Relaxed crystal structures

Y2SiO5 (C2/c), relaxed in PBE0:
{"group": "C2/c", "cell": {"a": 14.403, "b": 6.755, "c": 10.44, "beta": 122.15}, "sites": [["Y", "8f", 0.0368, 0.2441, 0.4673], ["Y", "8f", 0.1424, 0.1184, 0.8371], ["Si", "8f", 0.1817, 0.41, 0.3059], ["O", "8f", 0.0166, 0.0933, 0.8956], ["O", "8f", 0.0907, 0.4918, 0.1381], ["O", "8f", 0.1204, 0.2165, 0.3238], ["O", "8f", 0.203, 0.1476, 0.6761], ["O", "8f", 0.2013, 0.4272, 0.9323]]}

Cd3Al2Si3O12 (Ia-3d), relaxed in PBE0:
{"group": "Ia-3d", "cell": {"a": 11.823}, "sites": [["Cd", "24c", 0.125, 0, 0.25], ["Al", "16a", 0, 0, 0], ["Si", "24d", 0.375, 0, 0.25], ["O", "96h", 0.0377, 0.0441, 0.6511]]}

AlSiO3 (P-31m), relaxed in PBE0:
{"group": "P-31m", "cell": {"a": 4.708, "c": 5.59}, "sites": [["Al", "2c", "1/3", "2/3", 0], ["Si", "2e", 0, 0, 0.2915], ["O", "6k", 0.3297, 0, 0.1868]]}

AgAlSiO4 (R3c), relaxed in PBE0:
{"group": "R3c", "cell": {"a": 12.955, "c": 15.806}, "sites": [["Ag", "18b", 0.0101, 0.5037, 0], ["Al", "18b", -0.0004, 0.246, 0.0015], ["Si", "18b", 0.0008, 0.2505, 0.5013], ["O", "18b", 0.0338, 0.3599, 0.5673], ["O", "18b", 0.0346, 0.3621, 0.0738], ["O", "18b", 0.0999, 0.2114, 0.4999], ["O", "18b", 0.1931, 0.3984, 0.1968]]}

AgAlSiO4 (P63), relaxed in PBE0:
{"group": "P6_3", "cell": {"a": 10.098, "c": 8.49}, "sites": [["Ag", "2a", 0, 0, 0.9935], ["Ag", "6c", 0.0022, 0.4472, 0.8608], ["Al", "2b", "1/3", "2/3", 0.0543], ["Si", "2b", "1/3", "2/3", 0.6627], ["Si", "6c", 0.0974, 0.3318, 0.1773], ["Al", "6c", 0.0941, 0.3326, 0.5477], ["O", "2b", "1/3", "2/3", 0.8515], ["O", "6c", 0.0301, 0.3157, 0.3538], ["O", "6c", 0.1763, 0.523, 0.5989], ["O", "6c", 0.1626, 0.5058, 0.1158], ["O", "6c", 0.2323, 0.2897, 0.1778], ["O", "6c", 0.2127, 0.2512, 0.5591]]}

Al2Si2O7 (C2/c), relaxed in PBE0:
{"group": "C2/c", "cell": {"a": 6.937, "b": 7.649, "c": 9.399, "beta": 111.5}, "sites": [["Al", "8f", 0.1739, 0.0746, 0.4776], ["Si", "8f", 0.2373, 0.2537, 0.7949], ["O", "4e", 0, 0.6808, 0.25], ["O", "8f", 0.108, 0.091, 0.105], ["O", "8f", 0.2179, 0.421, 0.1073], ["O", "8f", 0.2207, 0.2683, 0.3664]]}
